Relaxed structures: Pnnm OsP2(010) on I-42d CuGaSe2(103)

4 cells of OsP2(010) on 1 of CuGaSe2(103), with [001] along [010]; the film is strained by −1.3% and −4.6% in the plane and +0.3% along its normal. The learned potential PET-MAD placed the film on the substrate, for up to three pairs of terminations. DFT then relaxed up to 6 Å on each side of the interface, with the rest of the substrate held and the rest of the film rigid, and the same atoms of each slab alone.

The interface (16 Cu, 16 Ga, 32 Os, 64 P and 32 Se atoms), relaxed in r2SCAN+rVV10:
160
Lattice="5.5943 0 0 -2.7971 10.0444 0 0 0 61.44" pbc="T T F"
Se 4.053 0.865 6.785
Se 1.378 7.05 7.629
Ga 2.309 9.265 7.876
Se 1.384 3.21 8.537
Cu 2.961 1.285 8.839
Ga 2.435 5.297 8.793
Se -1.388 9.44 9.353
Cu 0.094 7.519 9.624
Se -1.287 5.599 10.198
Ga 0.019 3.526 10.493
Se 4.153 1.66 10.908
Ga 2.824 9.808 11.298
Se 1.391 7.875 11.644
Cu 2.785 5.951 12.032
Se 1.42 4.018 12.445
Cu 2.797 2.091 12.829
Se 1.399 0.182 13.226
Ga 0 8.282 13.598
Se -1.42 6.355 13.982
Ga 0 4.428 14.367
Se 4.196 2.483 14.739
Cu 0 0.574 15.135
Se 1.42 8.691 15.52
Cu 2.797 6.765 15.904
Se 1.399 4.856 16.3
Ga 2.797 2.911 16.672
Se 1.377 0.984 17.057
Ga 0 9.101 17.441
Se -1.399 7.157 17.814
Cu 0 5.248 18.21
Se 4.217 3.321 18.594
Cu 0 1.394 18.978
Se 1.399 9.53 19.375
Ga 2.797 7.585 19.747
Se 1.377 5.658 20.131
Ga 2.797 3.731 20.516
Se 1.399 1.786 20.888
Cu 0 9.921 21.284
Se -1.377 7.995 21.669
Cu 0 6.068 22.053
Se 4.196 4.159 22.449
Ga 0 2.214 22.822
Se 4.174 0.287 23.206
Ga 2.797 8.405 23.59
Se 1.399 6.46 23.963
Cu 2.797 4.551 24.359
Se 1.42 2.624 24.743
Cu 2.797 0.697 25.127
Se -1.399 8.832 25.524
Ga 0.031 6.893 25.962
Se 4.154 4.992 26.344
Ga 0.015 3.079 26.661
Se 4.18 1.155 26.975
Cu 2.54 9.151 27.236
Se 1.428 7.211 27.971
Cu 2.952 5.37 28.412
Se 1.423 3.507 28.609
Ga 2.729 1.502 28.901
Se -1.346 9.531 28.872
Ga -0.105 7.758 29.869
Cu -0.146 3.84 30.332
Se -1.441 5.837 30.472
Cu 2.666 9.382 30.529
Se 4.352 1.369 30.588
P 2.661 3.344 32.327
P -0.034 8.238 32.325
P 2.712 8.311 32.394
P 0.01 3.333 32.454
Os 4.105 1.67 33.19
Os -1.478 6.594 33.168
Os 1.33 1.579 33.296
Os 1.331 6.595 33.278
P -0.036 9.902 33.849
P 2.721 4.839 33.922
P 2.69 9.914 33.913
P -0.078 4.884 33.965
P 4.112 2.351 35.349
P -1.483 7.372 35.313
P 1.32 2.341 35.372
P 1.327 7.36 35.356
Os -0.084 4.062 36.143
Os 2.722 4.056 36.139
Os -0.076 9.062 36.096
Os 2.717 9.083 36.117
P 1.324 0.732 36.886
P 4.111 0.749 36.876
P -1.483 5.784 36.874
P 1.323 5.763 36.889
P -0.08 3.264 38.331
P 2.717 3.264 38.331
P -0.08 8.287 38.331
P 2.717 8.287 38.331
Os 1.317 1.554 39.091
Os 4.115 1.554 39.091
Os -1.48 6.576 39.091
Os 1.317 6.576 39.091
P -0.078 4.865 39.848
P 2.719 4.865 39.848
P -0.078 9.887 39.848
P 2.719 9.887 39.848
P 1.32 2.353 41.289
P 4.117 2.353 41.289
P -1.477 7.375 41.289
P 1.32 7.375 41.289
Os -0.078 4.063 42.044
Os 2.719 4.063 42.044
Os -0.078 9.085 42.044
Os 2.719 9.085 42.044
P 1.319 0.753 42.806
P 4.116 0.753 42.806
P -1.478 5.775 42.806
P 1.319 5.775 42.806
P -0.08 3.264 44.241
P 2.717 3.264 44.241
P -0.08 8.287 44.241
P 2.717 8.287 44.241
Os 1.317 1.554 45.001
Os 4.115 1.554 45.001
Os -1.48 6.576 45.001
Os 1.317 6.576 45.001
P -0.078 4.865 45.758
P 2.719 4.865 45.758
P -0.078 9.887 45.758
P 2.719 9.887 45.758
P 1.32 2.353 47.199
P 4.117 2.353 47.199
P -1.477 7.375 47.199
P 1.32 7.375 47.199
Os -0.078 4.063 47.955
Os 2.719 4.063 47.955
Os -0.078 9.085 47.955
Os 2.719 9.085 47.955
P 1.319 0.753 48.717
P 4.116 0.753 48.717
P -1.478 5.775 48.717
P 1.319 5.775 48.717
P -0.079 3.254 50.153
P 2.718 3.254 50.153
P -0.079 8.276 50.153
P 2.718 8.276 50.153
Os 1.316 1.556 50.903
Os 4.113 1.556 50.903
Os -1.481 6.578 50.903
Os 1.316 6.578 50.903
P -0.079 4.862 51.667
P 2.718 4.862 51.667
P -0.079 9.884 51.667
P 2.718 9.884 51.667
P 1.317 2.379 53.13
P 4.115 2.379 53.13
P -1.48 7.401 53.13
P 1.317 7.401 53.13
Os -0.081 4.119 53.75
Os 2.716 4.119 53.75
Os -0.081 9.141 53.75
Os 2.716 9.141 53.75
P 1.315 0.783 54.717
P 4.112 0.783 54.717
P -1.482 5.806 54.717
P 1.315 5.806 54.717

The strained slab of Pnnm OsP2(010) alone (32 Os and 64 P atoms), relaxed in r2SCAN+rVV10:
96
Lattice="5.5943 0 0 -2.7971 10.0444 0 0 0 35.84" pbc="T T F"
P -0.113 3.299 6.693
P 2.684 3.299 6.693
P -0.115 8.321 6.692
P 2.683 8.321 6.692
Os 1.286 1.611 7.667
Os 4.083 1.611 7.667
Os -1.513 6.634 7.667
Os 1.284 6.634 7.667
P -0.115 4.856 8.285
P 2.683 4.856 8.285
P -0.113 9.877 8.285
P 2.684 9.877 8.285
P 1.286 2.343 9.75
P 4.083 2.343 9.75
P -1.513 7.366 9.75
P 1.284 7.366 9.75
Os -0.113 4.051 10.523
Os 2.684 4.051 10.523
Os -0.115 9.073 10.523
Os 2.682 9.073 10.523
P 1.284 0.739 11.28
P 4.081 0.739 11.28
P -1.512 5.76 11.28
P 1.285 5.76 11.28
P -0.113 3.261 12.729
P 2.684 3.261 12.729
P -0.113 8.283 12.729
P 2.684 8.283 12.729
Os 1.284 1.55 13.489
Os 4.082 1.55 13.489
Os -1.513 6.572 13.489
Os 1.284 6.572 13.489
P -0.111 4.862 14.246
P 2.686 4.862 14.246
P -0.111 9.884 14.246
P 2.686 9.884 14.246
P 1.287 2.35 15.687
P 4.084 2.35 15.687
P -1.51 7.372 15.687
P 1.287 7.372 15.687
Os -0.111 4.059 16.442
Os 2.686 4.059 16.442
Os -0.111 9.082 16.442
Os 2.686 9.082 16.442
P 1.286 0.75 17.204
P 4.083 0.75 17.204
P -1.511 5.772 17.204
P 1.286 5.772 17.204
P -0.113 3.261 18.639
P 2.684 3.261 18.639
P -0.113 8.283 18.639
P 2.684 8.283 18.639
Os 1.284 1.55 19.399
Os 4.082 1.55 19.399
Os -1.513 6.572 19.399
Os 1.284 6.572 19.399
P -0.111 4.862 20.157
P 2.686 4.862 20.157
P -0.111 9.884 20.157
P 2.686 9.884 20.157
P 1.287 2.35 21.597
P 4.084 2.35 21.597
P -1.51 7.372 21.597
P 1.287 7.372 21.597
Os -0.111 4.059 22.353
Os 2.686 4.059 22.353
Os -0.111 9.082 22.353
Os 2.686 9.082 22.353
P 1.286 0.75 23.115
P 4.083 0.75 23.115
P -1.511 5.772 23.115
P 1.286 5.772 23.115
P -0.112 3.251 24.551
P 2.685 3.251 24.551
P -0.112 8.273 24.551
P 2.685 8.273 24.551
Os 1.283 1.553 25.301
Os 4.08 1.553 25.301
Os -1.514 6.575 25.301
Os 1.283 6.575 25.301
P -0.112 4.859 26.065
P 2.685 4.859 26.065
P -0.112 9.881 26.065
P 2.685 9.881 26.065
P 1.284 2.376 27.528
P 4.082 2.376 27.528
P -1.513 7.398 27.528
P 1.284 7.398 27.528
Os -0.115 4.115 28.148
Os 2.683 4.115 28.148
Os -0.115 9.138 28.148
Os 2.683 9.138 28.148
P 1.282 0.78 29.115
P 4.079 0.78 29.115
P -1.516 5.802 29.115
P 1.282 5.802 29.115

The interface (16 Cu, 16 Ga, 32 Os, 64 P and 32 Se atoms), relaxed in r2SCAN+rVV10:
160
Lattice="5.5943 0 0 -2.7971 10.0444 0 0 0 60.48" pbc="T T F"
Se -1.743 9.321 6.535
Cu 2.649 0.664 7.246
Se -1.509 5.571 7.174
Cu -0.469 7.651 7.642
Ga -0.432 3.937 8.344
Se 4.246 1.71 8.443
Ga 2.873 9.735 8.646
Se 1.408 7.808 9.076
Cu 3.032 5.923 9.289
Se 1.428 4.074 9.847
Cu 2.714 2.082 10.28
Se 1.384 0.133 10.659
Ga 0.028 8.256 11.005
Se -1.431 6.341 11.386
Ga 0 4.428 11.79
Se 4.196 2.483 12.163
Cu 0 0.574 12.559
Se 1.42 8.691 12.943
Cu 2.797 6.765 13.328
Se 1.399 4.856 13.724
Ga 2.797 2.911 14.096
Se 1.377 0.984 14.481
Ga 0 9.101 14.865
Se -1.399 7.157 15.237
Cu 0 5.248 15.633
Se 4.217 3.321 16.018
Cu 0 1.394 16.402
Se 1.399 9.53 16.798
Ga 2.797 7.585 17.171
Se 1.377 5.658 17.555
Ga 2.797 3.731 17.939
Se 1.399 1.786 18.312
Cu 0 9.921 18.708
Se -1.377 7.995 19.092
Cu 0 6.068 19.477
Se 4.196 4.159 19.873
Ga 0 2.214 20.245
Se 4.174 0.287 20.63
Ga 2.797 8.405 21.014
Se 1.399 6.46 21.386
Cu 2.797 4.551 21.783
Se 1.42 2.624 22.167
Cu 2.797 0.697 22.551
Se -1.399 8.832 22.947
Ga 0 6.888 23.32
Se 4.174 4.961 23.704
Ga 0 3.034 24.088
Se 4.196 1.089 24.461
Cu 2.797 9.225 24.857
Se 1.427 7.276 25.221
Cu 2.862 5.391 25.672
Se 1.426 3.488 26.017
Ga 2.749 1.474 26.359
Se -1.469 9.649 26.804
Ga -0.003 7.788 27.109
Se -1.37 5.778 27.621
Cu -0.08 3.796 27.898
Se 4.324 1.752 28.182
Se 1.664 8.199 28.794
Ga 2.577 6.139 29.433
Cu 5.47 0.251 29.744
Se 1.451 4.013 29.752
Ga 3.883 3.437 29.886
Se -0.596 9.874 30.367
P -0.131 1.513 31.627
P -0.08 6.619 31.566
P 2.794 6.664 31.73
P 2.63 1.486 31.907
Os 4.097 3.226 32.39
Os 1.284 3.281 32.422
Os 1.326 8.296 32.543
Os -1.429 8.377 32.522
P -0.118 5.04 33.141
P 5.516 0.007 33.225
P 2.721 4.987 33.155
P -0.043 9.988 33.378
P 1.302 2.528 34.606
P 4.109 2.524 34.625
P -1.489 7.534 34.633
P 1.326 7.522 34.63
Os -0.081 0.82 35.417
Os -0.09 5.821 35.395
Os 2.713 5.812 35.395
Os 2.72 0.808 35.458
P 1.309 4.11 36.156
P 4.114 4.109 36.167
P -1.491 9.137 36.18
P 1.327 9.136 36.176
P -0.082 1.601 37.623
P 2.715 1.601 37.623
P -0.082 6.623 37.623
P 2.715 6.623 37.623
Os 1.315 3.312 38.383
Os 4.112 3.312 38.383
Os -1.482 8.334 38.383
Os 1.315 8.334 38.383
P 2.716 0.001 39.14
P 5.513 0.001 39.14
P -0.081 5.023 39.14
P 2.716 5.023 39.14
P 1.317 2.513 40.581
P 4.114 2.513 40.581
P -1.48 7.535 40.581
P 1.317 7.535 40.581
Os -0.081 0.803 41.337
Os 2.716 0.803 41.337
Os -0.081 5.825 41.337
Os 2.716 5.825 41.337
P 1.316 4.113 42.098
P 4.113 4.113 42.098
P -1.481 9.135 42.098
P 1.316 9.135 42.098
P -0.082 1.601 43.533
P 2.715 1.601 43.533
P -0.082 6.623 43.533
P 2.715 6.623 43.533
Os 1.315 3.312 44.294
Os 4.112 3.312 44.294
Os -1.482 8.334 44.294
Os 1.315 8.334 44.294
P 2.716 0.001 45.051
P 5.513 0.001 45.051
P -0.081 5.023 45.051
P 2.716 5.023 45.051
P 1.317 2.513 46.492
P 4.114 2.513 46.492
P -1.48 7.535 46.492
P 1.317 7.535 46.492
Os -0.081 0.803 47.247
Os 2.716 0.803 47.247
Os -0.081 5.825 47.247
Os 2.716 5.825 47.247
P 1.316 4.113 48.009
P 4.113 4.113 48.009
P -1.481 9.135 48.009
P 1.316 9.135 48.009
P -0.082 1.611 49.445
P 2.715 1.611 49.445
P -0.082 6.634 49.445
P 2.715 6.634 49.445
Os 1.313 3.31 50.195
Os 4.11 3.31 50.195
Os -1.484 8.332 50.195
Os 1.313 8.332 50.195
P 2.715 0.004 50.959
P 5.512 0.004 50.959
P -0.082 5.026 50.959
P 2.715 5.026 50.959
P 1.315 2.487 52.422
P 4.112 2.487 52.422
P -1.482 7.509 52.422
P 1.315 7.509 52.422
Os -0.084 0.747 53.042
Os 2.713 0.747 53.042
Os -0.084 5.769 53.042
Os 2.713 5.769 53.042
P 1.312 4.082 54.009
P 4.109 4.082 54.009
P -1.485 9.104 54.009
P 1.312 9.104 54.009
